Relaxed surfaces of Cu2ZnSiTe4 (I-4)

Miller indices refer to the conventional cell with roughly a = 5.9 Å, c = 11.9 Å. A slab's termination, or an adsorbate's site, needn't be the most stable one. Unless it was free, the lattice is the bulk crystal's, which may come from another functional.

A (110) slab (12 Cu, 6 Si, 24 Te and 6 Zn atoms), relaxed in r2SCAN+rVV10:
48
Lattice="8.4214 0 0 0 11.8098 0 0 0 26.9167" pbc="T T F"
Te 2.071 7.597 6.888
Te 6.4 7.485 7.227
Cu 0.158 6.356 7.839
Zn 4.084 6.405 7.791
Si 2.146 2.645 9.075
Cu 2.098 8.819 9.126
Te 4.253 10.335 9.089
Te 0.073 4.255 9.166
Te 0.016 10.396 9.164
Te 4.186 4.281 9.275
Si 6.378 8.939 9.285
Cu 6.345 3.159 9.807
Zn 8.407 5.847 11.277
Cu 4.221 5.855 11.301
Te 2.154 7.364 11.292
Te 6.273 7.369 11.342
Cu 0.101 11.673 11.334
Zn 4.149 11.656 11.31
Te 2.081 1.454 11.381
Te 6.388 1.288 11.462
Te 4.229 4.344 13.367
Si 2.112 8.745 13.434
Cu 6.321 8.822 13.426
Te 0.027 10.245 13.449
Si 6.31 2.841 13.483
Cu 2.101 2.917 13.49
Te 8.394 4.34 13.468
Te 4.192 10.249 13.55
Te 2.033 7.193 15.455
Te 6.341 7.359 15.536
Te 2.148 1.464 15.574
Te 6.268 1.459 15.624
Zn 4.272 5.751 15.607
Cu 8.32 5.769 15.582
Zn 0.014 11.751 15.639
Cu 4.2 11.76 15.615
Cu 2.076 9.064 17.11
Si 2.043 3.034 17.632
Te 4.235 10.186 17.641
Cu 6.323 2.914 17.79
Te 4.169 4.43 17.828
Te 8.406 4.491 17.753
Si 6.276 8.55 17.842
Te 8.348 10.16 17.751
Zn 4.338 0.5 19.126
Cu 8.263 0.451 19.078
Te 2.022 1.58 19.689
Te 6.35 1.692 20.029
